Relaxed structures from a DFT study of SiClI2 adsorbed on Si-terminated PtSi(011) (axes b < a < c)

They can include metastable forms and reference structures, such as a clean host or a free molecule. Learned potentials proposed many of the starting structures, and made any amorphous part.

A slab (ClI2Pt48Si49), relaxed in rev-vdW-DF2 with the first 48 atoms held:
100
Lattice="13.2958 0 0 -5.9615 11.8844 0 0 0 25" pbc="T T F"
Si 6.135 1.099 6
Si 12.101 1.52 6
Si 1.321 4.07 6
Si 7.286 4.491 6
Si -3.494 7.041 6
Si 2.472 7.462 6
Si 4.988 10.012 6
Si -2.342 10.433 6
Pt 3.877 0.831 6.859
Pt 8.06 2.352 6.859
Pt -0.938 3.802 6.859
Pt 3.245 5.323 6.859
Pt 7.544 6.773 6.859
Pt -1.569 8.294 6.859
Pt 2.729 9.744 6.859
Pt 6.912 11.265 6.859
Pt 10.164 0.376 7.21
Pt 1.167 1.826 7.21
Pt 5.35 3.347 7.21
Pt 9.648 4.797 7.21
Pt 0.535 6.318 7.21
Pt 4.834 7.768 7.21
Pt -4.279 9.289 7.21
Pt 0.019 10.739 7.21
Si 7.906 0.108 8.069
Si 10.422 2.658 8.069
Si 3.091 3.079 8.069
Si 5.607 5.629 8.069
Si -1.723 6.051 8.069
Si 0.793 8.601 8.069
Si 6.758 9.022 8.069
Si -4.021 11.572 8.069
Si 4.608 0.151 9.099
Si 7.124 2.701 9.099
Si -0.206 3.122 9.099
Si 2.31 5.672 9.099
Si 8.275 6.093 9.099
Si -2.505 8.643 9.099
Si 3.461 9.065 9.099
Si 5.977 11.615 9.099
Pt 0.567 0.984 9.958
Pt 4.866 2.433 9.958
Pt 9.049 3.955 9.958
Pt 0.051 5.405 9.958
Pt 4.234 6.926 9.958
Pt 8.533 8.376 9.958
Pt -0.58 9.897 9.958
Pt 3.719 11.347 9.958
Pt 6.952 0.475 10.267
Pt 11.174 1.97 10.268
Pt 2.138 3.442 10.265
Pt 6.359 4.932 10.265
Pt -2.674 6.41 10.263
Pt 1.545 7.91 10.26
Pt 5.798 9.394 10.264
Pt -3.271 10.875 10.283
Si 2.845 1.299 11.129
Si 8.942 1.638 11.124
Si -1.967 4.269 11.121
Si 4.124 4.604 11.119
Si 6.533 7.241 11.054
Si -0.685 7.582 11.125
Si 1.69 10.216 11.125
Si 7.788 10.571 11.115
Si -0.433 1.237 12.289
Si 5.512 1.655 12.297
Si 8.047 4.184 12.273
Si 0.715 4.629 12.289
Si 3.207 7.181 12.29
Si 9.234 7.577 12.266
Si -1.592 10.144 12.297
Si 4.373 10.576 12.281
Pt 10.53 0.997 13.049
Pt 1.543 2.449 13.042
Pt 10.028 5.392 13.047
Pt 5.206 8.377 13
Pt 0.386 11.356 13.047
Pt 5.713 3.949 13.09
Pt 7.264 6.366 13.14
Pt 0.902 6.929 13.062
Pt -3.918 9.873 13.101
Pt 3.557 0.423 13.214
Pt 7.823 1.917 13.201
Pt -1.237 3.404 13.206
Pt 3.027 4.887 13.223
Pt -1.787 7.846 13.211
Pt 2.418 9.357 13.209
Pt 6.683 10.842 13.198
Si 7.438 8.653 14.023
Si 4.998 6.138 14.051
Si 1.284 0.194 14.193
Si 3.805 2.719 14.179
Si 9.773 3.145 14.175
Si -1.001 5.687 14.177
Si 0.136 9.105 14.178
Si 2.665 11.654 14.166
Si 4.957 6.701 16.332
I 7.131 8.073 16.804
I 3.088 8.11 17.084
Cl 5.131 5.069 17.588

A slab (ClI2Pt48Si49), relaxed in rev-vdW-DF2 with the first 48 atoms held:
100
Lattice="13.2958 0 0 -5.9615 11.8844 0 0 0 25" pbc="T T F"
Si 6.135 1.099 6
Si 12.101 1.52 6
Si 1.321 4.07 6
Si 7.286 4.491 6
Si -3.494 7.041 6
Si 2.472 7.462 6
Si 4.988 10.012 6
Si -2.342 10.433 6
Pt 3.877 0.831 6.859
Pt 8.06 2.352 6.859
Pt -0.938 3.802 6.859
Pt 3.245 5.323 6.859
Pt 7.544 6.773 6.859
Pt -1.569 8.294 6.859
Pt 2.729 9.744 6.859
Pt 6.912 11.265 6.859
Pt 10.164 0.376 7.21
Pt 1.167 1.826 7.21
Pt 5.35 3.347 7.21
Pt 9.648 4.797 7.21
Pt 0.535 6.318 7.21
Pt 4.834 7.768 7.21
Pt -4.279 9.289 7.21
Pt 0.019 10.739 7.21
Si 7.906 0.108 8.069
Si 10.422 2.658 8.069
Si 3.091 3.079 8.069
Si 5.607 5.629 8.069
Si -1.723 6.051 8.069
Si 0.793 8.601 8.069
Si 6.758 9.022 8.069
Si -4.021 11.572 8.069
Si 4.608 0.151 9.099
Si 7.124 2.701 9.099
Si -0.206 3.122 9.099
Si 2.31 5.672 9.099
Si 8.275 6.093 9.099
Si -2.505 8.643 9.099
Si 3.461 9.065 9.099
Si 5.977 11.615 9.099
Pt 0.567 0.984 9.958
Pt 4.866 2.433 9.958
Pt 9.049 3.955 9.958
Pt 0.051 5.405 9.958
Pt 4.234 6.926 9.958
Pt 8.533 8.376 9.958
Pt -0.58 9.897 9.958
Pt 3.719 11.347 9.958
Pt 6.95 0.475 10.266
Pt 11.173 1.972 10.269
Pt 2.139 3.442 10.267
Pt 6.369 4.932 10.265
Pt -2.678 6.414 10.266
Pt 1.542 7.914 10.26
Pt 5.804 9.388 10.272
Pt -3.271 10.882 10.266
Si 2.845 1.298 11.128
Si 8.94 1.64 11.123
Si -1.974 4.273 11.122
Si 4.129 4.61 11.091
Si 6.529 7.242 11.099
Si -0.688 7.583 11.121
Si 1.693 10.217 11.123
Si 7.795 10.559 11.125
Si -0.445 1.228 12.294
Si 5.52 1.649 12.293
Si 8.033 4.203 12.28
Si 0.696 4.622 12.281
Si 3.209 7.179 12.284
Si 9.207 7.598 12.283
Si -1.587 10.149 12.295
Si 4.378 10.566 12.285
Pt 10.521 0.993 13.05
Pt 1.527 2.435 13.039
Pt 10.013 5.404 13.045
Pt 5.2 8.366 13.037
Pt 5.706 3.954 13.077
Pt 0.897 6.928 13.05
Pt -3.908 9.905 13.06
Pt 0.393 11.353 13.051
Pt 3.567 0.435 13.22
Pt 7.824 1.92 13.2
Pt -1.252 3.404 13.206
Pt 3.009 4.872 13.167
Pt 7.257 6.384 13.198
Pt -1.797 7.847 13.201
Pt 2.422 9.352 13.207
Pt 6.676 10.819 13.2
Si 3.798 2.733 14.137
Si 4.971 6.118 14.067
Si 7.47 8.665 14.13
Si 1.284 0.177 14.188
Si 9.764 3.154 14.173
Si -1.011 5.692 14.168
Si 0.138 9.092 14.169
Si 2.664 11.647 14.163
Si 4.55 6.32 16.37
Cl 2.719 7.19 16.774
I 4.568 4.053 17.383
I 6.303 7.69 17.456

A slab (ClI2Pt48Si49), relaxed in rev-vdW-DF2 with the first 48 atoms held:
100
Lattice="13.2958 0 0 -5.9615 11.8844 0 0 0 25" pbc="T T F"
Si 6.135 1.099 6
Si 12.101 1.52 6
Si 1.321 4.07 6
Si 7.286 4.491 6
Si -3.494 7.041 6
Si 2.472 7.462 6
Si 4.988 10.012 6
Si -2.342 10.433 6
Pt 3.877 0.831 6.859
Pt 8.06 2.352 6.859
Pt -0.938 3.802 6.859
Pt 3.245 5.323 6.859
Pt 7.544 6.773 6.859
Pt -1.569 8.294 6.859
Pt 2.729 9.744 6.859
Pt 6.912 11.265 6.859
Pt 10.164 0.376 7.21
Pt 1.167 1.826 7.21
Pt 5.35 3.347 7.21
Pt 9.648 4.797 7.21
Pt 0.535 6.318 7.21
Pt 4.834 7.768 7.21
Pt -4.279 9.289 7.21
Pt 0.019 10.739 7.21
Si 7.906 0.108 8.069
Si 10.422 2.658 8.069
Si 3.091 3.079 8.069
Si 5.607 5.629 8.069
Si -1.723 6.051 8.069
Si 0.793 8.601 8.069
Si 6.758 9.022 8.069
Si -4.021 11.572 8.069
Si 4.608 0.151 9.099
Si 7.124 2.701 9.099
Si -0.206 3.122 9.099
Si 2.31 5.672 9.099
Si 8.275 6.093 9.099
Si -2.505 8.643 9.099
Si 3.461 9.065 9.099
Si 5.977 11.615 9.099
Pt 0.567 0.984 9.958
Pt 4.866 2.433 9.958
Pt 9.049 3.955 9.958
Pt 0.051 5.405 9.958
Pt 4.234 6.926 9.958
Pt 8.533 8.376 9.958
Pt -0.58 9.897 9.958
Pt 3.719 11.347 9.958
Pt 6.952 0.47 10.267
Pt 11.173 1.969 10.267
Pt 2.141 3.442 10.26
Pt 6.363 4.94 10.266
Pt -2.687 6.418 10.265
Pt 1.549 7.912 10.272
Pt 5.808 9.386 10.269
Pt -3.269 10.881 10.266
Si 2.846 1.299 11.121
Si 8.94 1.639 11.128
Si -1.972 4.272 11.092
Si 4.133 4.609 11.123
Si 6.512 7.241 11.123
Si -0.695 7.598 11.099
Si 1.702 10.217 11.125
Si 7.798 10.551 11.121
Si -0.422 1.209 12.281
Si 5.542 1.646 12.295
Si 8.055 4.188 12.293
Si 0.737 4.602 12.284
Si 3.241 7.165 12.286
Si 9.21 7.579 12.28
Si -1.579 10.15 12.282
Si 4.39 10.552 12.293
Pt 10.548 0.973 13.039
Pt 0.905 6.914 13.037
Pt 5.225 8.364 13.05
Pt -3.901 9.887 13.045
Pt 1.549 2.422 13.05
Pt 5.731 3.955 13.051
Pt 10.031 5.388 13.078
Pt 0.403 11.346 13.06
Pt 3.579 0.427 13.201
Pt 7.845 1.897 13.219
Pt -1.234 3.39 13.169
Pt 3.032 4.872 13.207
Pt 7.264 6.369 13.2
Pt -1.789 7.863 13.196
Pt 2.437 9.333 13.199
Pt 6.697 10.807 13.206
Si 9.794 3.134 14.14
Si -1.002 5.702 14.068
Si 0.155 9.075 14.127
Si 1.3 0.163 14.168
Si 3.824 2.715 14.169
Si 4.976 6.117 14.163
Si 7.496 8.656 14.173
Si 2.677 11.627 14.188
Si -0.627 5.435 16.372
Cl 0.984 4.208 16.785
I 10.647 4.428 17.398
I -0.203 7.633 17.435

A slab (ClI2Pt48Si49), relaxed in rev-vdW-DF2 with the first 48 atoms held:
100
Lattice="13.2958 0 0 -5.9615 11.8844 0 0 0 25" pbc="T T F"
Si 6.135 1.099 6
Si 12.101 1.52 6
Si 1.321 4.07 6
Si 7.286 4.491 6
Si -3.494 7.041 6
Si 2.472 7.462 6
Si 4.988 10.012 6
Si -2.342 10.433 6
Pt 3.877 0.831 6.859
Pt 8.06 2.352 6.859
Pt -0.938 3.802 6.859
Pt 3.245 5.323 6.859
Pt 7.544 6.773 6.859
Pt -1.569 8.294 6.859
Pt 2.729 9.744 6.859
Pt 6.912 11.265 6.859
Pt 10.164 0.376 7.21
Pt 1.167 1.826 7.21
Pt 5.35 3.347 7.21
Pt 9.648 4.797 7.21
Pt 0.535 6.318 7.21
Pt 4.834 7.768 7.21
Pt -4.279 9.289 7.21
Pt 0.019 10.739 7.21
Si 7.906 0.108 8.069
Si 10.422 2.658 8.069
Si 3.091 3.079 8.069
Si 5.607 5.629 8.069
Si -1.723 6.051 8.069
Si 0.793 8.601 8.069
Si 6.758 9.022 8.069
Si -4.021 11.572 8.069
Si 4.608 0.151 9.099
Si 7.124 2.701 9.099
Si -0.206 3.122 9.099
Si 2.31 5.672 9.099
Si 8.275 6.093 9.099
Si -2.505 8.643 9.099
Si 3.461 9.065 9.099
Si 5.977 11.615 9.099
Pt 0.567 0.984 9.958
Pt 4.866 2.433 9.958
Pt 9.049 3.955 9.958
Pt 0.051 5.405 9.958
Pt 4.234 6.926 9.958
Pt 8.533 8.376 9.958
Pt -0.58 9.897 9.958
Pt 3.719 11.347 9.958
Pt 6.948 0.47 10.282
Pt 11.173 1.969 10.264
Pt 2.135 3.442 10.264
Pt 6.361 4.943 10.268
Pt -2.678 6.408 10.268
Pt 1.559 7.903 10.262
Pt 5.803 9.385 10.266
Pt -3.274 10.885 10.258
Si 2.842 1.301 11.126
Si 8.943 1.643 11.128
Si -1.971 4.263 11.132
Si 4.13 4.607 11.123
Si 6.506 7.243 11.125
Si -0.691 7.596 11.055
Si 1.715 10.213 11.11
Si 7.79 10.555 11.121
Si -0.432 1.238 12.297
Si 5.532 1.643 12.291
Si 8.046 4.192 12.299
Si 0.731 4.598 12.283
Si 3.232 7.17 12.277
Si 9.165 7.588 12.278
Si -1.608 10.153 12.276
Si 4.387 10.576 12.287
Pt 5.718 3.955 13.047
Pt 0.901 6.919 13.03
Pt 5.198 8.379 13.044
Pt -3.925 9.902 13.039
Pt 10.545 1.001 13.051
Pt 1.547 2.43 13.064
Pt 10.008 5.399 13.062
Pt -1.818 7.847 13.125
Pt 0.379 11.321 13.079
Pt 3.574 0.437 13.211
Pt 7.827 1.89 13.206
Pt -1.235 3.416 13.246
Pt 3.024 4.882 13.205
Pt 7.229 6.372 13.211
Pt 2.446 9.356 13.204
Pt 6.68 10.822 13.201
Si 0.152 9.055 14.045
Si -1.008 5.734 14.055
Si 1.286 0.169 14.178
Si 3.826 2.728 14.172
Si 9.765 3.135 14.194
Si 4.955 6.124 14.174
Si 7.469 8.665 14.169
Si 2.677 11.636 14.171
Si -0.307 8.874 16.347
I -0.475 6.349 16.867
I -2.412 9.896 17.096
Cl 1.238 9.545 17.545

A slab (ClI2Pt48Si49), relaxed in rev-vdW-DF2 with the first 48 atoms held:
100
Lattice="13.2958 0 0 -5.9615 11.8844 0 0 0 25" pbc="T T F"
Si 6.135 1.099 6
Si 12.101 1.52 6
Si 1.321 4.07 6
Si 7.286 4.491 6
Si -3.494 7.041 6
Si 2.472 7.462 6
Si 4.988 10.012 6
Si -2.342 10.433 6
Pt 3.877 0.831 6.859
Pt 8.06 2.352 6.859
Pt -0.938 3.802 6.859
Pt 3.245 5.323 6.859
Pt 7.544 6.773 6.859
Pt -1.569 8.294 6.859
Pt 2.729 9.744 6.859
Pt 6.912 11.265 6.859
Pt 10.164 0.376 7.21
Pt 1.167 1.826 7.21
Pt 5.35 3.347 7.21
Pt 9.648 4.797 7.21
Pt 0.535 6.318 7.21
Pt 4.834 7.768 7.21
Pt -4.279 9.289 7.21
Pt 0.019 10.739 7.21
Si 7.906 0.108 8.069
Si 10.422 2.658 8.069
Si 3.091 3.079 8.069
Si 5.607 5.629 8.069
Si -1.723 6.051 8.069
Si 0.793 8.601 8.069
Si 6.758 9.022 8.069
Si -4.021 11.572 8.069
Si 4.608 0.151 9.099
Si 7.124 2.701 9.099
Si -0.206 3.122 9.099
Si 2.31 5.672 9.099
Si 8.275 6.093 9.099
Si -2.505 8.643 9.099
Si 3.461 9.065 9.099
Si 5.977 11.615 9.099
Pt 0.567 0.984 9.958
Pt 4.866 2.433 9.958
Pt 9.049 3.955 9.958
Pt 0.051 5.405 9.958
Pt 4.234 6.926 9.958
Pt 8.533 8.376 9.958
Pt -0.58 9.897 9.958
Pt 3.719 11.347 9.958
Pt 6.953 0.47 10.267
Pt 11.183 1.961 10.265
Pt 2.137 3.443 10.266
Pt 6.357 4.942 10.26
Pt -2.678 6.417 10.272
Pt 1.544 7.91 10.266
Pt 5.803 9.388 10.266
Pt -3.27 10.885 10.269
Si 2.84 1.302 11.122
Si 8.943 1.639 11.09
Si -1.952 4.271 11.099
Si 4.126 4.612 11.121
Si 6.508 7.246 11.123
Si -0.686 7.588 11.125
Si 1.698 10.211 11.128
Si 7.793 10.553 11.123
Si -0.448 1.231 12.28
Si 5.51 1.65 12.281
Si 8.024 4.208 12.283
Si 0.725 4.627 12.283
Si 3.228 7.178 12.295
Si 9.192 7.595 12.286
Si -1.592 10.141 12.294
Si 4.373 10.562 12.293
Pt 1.531 2.432 13.045
Pt 10.015 5.394 13.038
Pt -3.922 9.906 13.05
Pt 0.38 11.349 13.039
Pt 10.521 0.983 13.076
Pt 5.711 3.956 13.05
Pt 0.906 6.934 13.06
Pt 5.208 8.381 13.051
Pt 3.562 0.433 13.206
Pt 7.823 1.901 13.166
Pt -1.224 3.413 13.197
Pt 3.018 4.876 13.201
Pt 7.236 6.38 13.207
Pt -1.806 7.848 13.2
Pt 2.42 9.348 13.22
Pt 6.677 10.833 13.2
Si 9.786 3.146 14.066
Si -1.011 5.694 14.131
Si 2.651 11.646 14.137
Si 1.282 0.183 14.173
Si 3.804 2.721 14.168
Si 4.953 6.12 14.169
Si 7.478 8.676 14.163
Si 0.137 9.09 14.189
Si 9.365 3.342 16.369
Cl 7.537 4.218 16.774
I 9.373 1.072 17.376
I -2.171 4.701 17.459

A slab (ClI2Pt48Si49), relaxed in rev-vdW-DF2 with the first 48 atoms held:
100
Lattice="13.2958 0 0 -5.9615 11.8844 0 0 0 25" pbc="T T F"
Si 6.135 1.099 6
Si 12.101 1.52 6
Si 1.321 4.07 6
Si 7.286 4.491 6
Si -3.494 7.041 6
Si 2.472 7.462 6
Si 4.988 10.012 6
Si -2.342 10.433 6
Pt 3.877 0.831 6.859
Pt 8.06 2.352 6.859
Pt -0.938 3.802 6.859
Pt 3.245 5.323 6.859
Pt 7.544 6.773 6.859
Pt -1.569 8.294 6.859
Pt 2.729 9.744 6.859
Pt 6.912 11.265 6.859
Pt 10.164 0.376 7.21
Pt 1.167 1.826 7.21
Pt 5.35 3.347 7.21
Pt 9.648 4.797 7.21
Pt 0.535 6.318 7.21
Pt 4.834 7.768 7.21
Pt -4.279 9.289 7.21
Pt 0.019 10.739 7.21
Si 7.906 0.108 8.069
Si 10.422 2.658 8.069
Si 3.091 3.079 8.069
Si 5.607 5.629 8.069
Si -1.723 6.051 8.069
Si 0.793 8.601 8.069
Si 6.758 9.022 8.069
Si -4.021 11.572 8.069
Si 4.608 0.151 9.099
Si 7.124 2.701 9.099
Si -0.206 3.122 9.099
Si 2.31 5.672 9.099
Si 8.275 6.093 9.099
Si -2.505 8.643 9.099
Si 3.461 9.065 9.099
Si 5.977 11.615 9.099
Pt 0.567 0.984 9.958
Pt 4.866 2.433 9.958
Pt 9.049 3.955 9.958
Pt 0.051 5.405 9.958
Pt 4.234 6.926 9.958
Pt 8.533 8.376 9.958
Pt -0.58 9.897 9.958
Pt 3.719 11.347 9.958
Pt 6.947 0.47 10.266
Pt 11.17 1.968 10.259
Pt 2.137 3.436 10.274
Pt 6.361 4.941 10.265
Pt -2.682 6.412 10.257
Pt 1.553 7.908 10.274
Pt 5.795 9.382 10.253
Pt -3.272 10.883 10.274
Si 2.888 1.29 11.149
Si 8.941 1.639 11.127
Si -1.977 4.272 11.127
Si 4.116 4.632 11.101
Si 6.503 7.247 11.121
Si -0.689 7.572 11.085
Si 1.716 10.216 11.111
Si 7.776 10.556 11.095
Si -0.466 1.255 12.274
Si 5.532 1.637 12.286
Si 8.033 4.192 12.29
Si 0.689 4.618 12.283
Si 3.215 7.196 12.276
Si 9.156 7.588 12.284
Si -1.625 10.152 12.265
Si 4.368 10.585 12.287
Pt 1.546 2.42 13.037
Pt 5.686 3.952 13.024
Pt 10.001 5.41 13.03
Pt 5.191 8.399 13.03
Pt 0.375 11.328 13.037
Pt 10.529 0.997 13.06
Pt 0.883 6.923 13.073
Pt -3.922 9.895 13.06
Pt 7.824 1.895 13.208
Pt -1.257 3.411 13.218
Pt 2.99 4.927 13.184
Pt 7.211 6.358 13.198
Pt -1.817 7.838 13.151
Pt 2.431 9.365 13.216
Pt 6.684 10.82 13.197
Pt 3.626 0.434 13.457
Si 0.143 9.068 14.041
Si 1.27 0.192 14.051
Si 3.79 2.821 14.094
Si 9.755 3.16 14.181
Si -1.023 5.691 14.168
Si 4.936 6.155 14.173
Si 7.453 8.643 14.17
Si 2.676 11.643 14.191
Si 3.99 0.144 15.813
Cl 4.089 2.825 16.229
I -0.495 9.261 16.477
I 1.181 0.22 16.628
